Relaxed structures: Ca2SbCl

Films of Ca2SbCl with (11-20) faces were cut to different thicknesses. Each has the bulk's composition, and bare surfaces. Indices refer to the conventional cell of the ordered crystal (P3m1). The in-plane lattice was held at the bulk's, and all atoms relaxed.

The (11-20) surface of Ca2SbCl (P3m1), 4.6 Å film, relaxed in PBEsol (Quantum ESPRESSO):
8
Lattice="7.2892 0 0 0 7.9186 0 0 0 15.2889" pbc="T T F"
Sb 3.875 1.021 6.335
Cl 7.235 4.459 6.525
Ca 2.516 3.667 6.652
Ca 5.7 6.69 7.237
Ca 5.7 2.731 8.052
Ca 2.516 7.627 8.637
Cl 7.235 0.499 8.764
Sb 3.875 4.981 8.954

The (11-20) surface of Ca2SbCl (P3m1), 6.9 Å film, relaxed in PBEsol (Quantum ESPRESSO):
12
Lattice="7.2892 0 0 0 7.9186 0 0 0 17.5779" pbc="T T F"
Sb 4.032 1.187 6.323
Ca 2.466 3.649 6.576
Cl 7.19 4.344 6.764
Ca 5.691 6.682 6.874
Ca 2.648 0.063 8.789
Cl 7.196 0.066 8.789
Ca 5.547 2.565 8.789
Sb 3.829 5.173 8.789
Ca 5.691 6.682 10.704
Cl 7.19 4.344 10.814
Ca 2.466 3.649 11.002
Sb 4.032 1.187 11.255

The (11-20) surface of Ca2SbCl (P3m1), 9.2 Å film, relaxed in PBEsol (Quantum ESPRESSO):
16
Lattice="7.2892 0 0 0 7.9186 0 0 0 19.8668" pbc="T T F"
Sb 4.043 1.178 6.295
Ca 2.515 3.681 6.603
Cl 7.225 4.34 6.855
Ca 5.747 6.719 7.036
Ca 5.563 2.592 8.638
Ca 2.553 7.906 8.645
Sb 3.867 5.195 8.81
Cl 7.141 0.063 9.013
Cl 7.141 4.022 10.854
Sb 3.867 1.236 11.057
Ca 2.553 3.947 11.222
Ca 5.563 6.552 11.229
Ca 5.747 2.76 12.83
Cl 7.225 0.381 13.012
Ca 2.515 7.64 13.264
Sb 4.043 5.137 13.572

The (11-20) surface of Ca2SbCl (P3m1), 11.4 Å film, relaxed in PBEsol (Quantum ESPRESSO):
20
Lattice="7.2892 0 0 0 7.9186 0 0 0 22.1557" pbc="T T F"
Sb 4.1 1.203 6.314
Ca 2.539 3.679 6.554
Cl 7.261 4.349 6.908
Ca 5.774 6.73 7.026
Ca 2.593 0.043 8.678
Ca 5.578 2.614 8.736
Sb 3.847 5.208 8.769
Cl 7.165 0.027 9.04
Sb 3.931 1.283 11.078
Ca 2.432 3.88 11.078
Cl 7.023 3.959 11.078
Ca 5.53 6.523 11.078
Cl 7.165 0.027 13.116
Ca 5.578 2.614 13.419
Sb 3.847 5.208 13.387
Ca 2.593 0.043 13.478
Ca 5.774 6.73 15.13
Cl 7.261 4.349 15.248
Ca 2.539 3.679 15.602
Sb 4.1 1.203 15.842
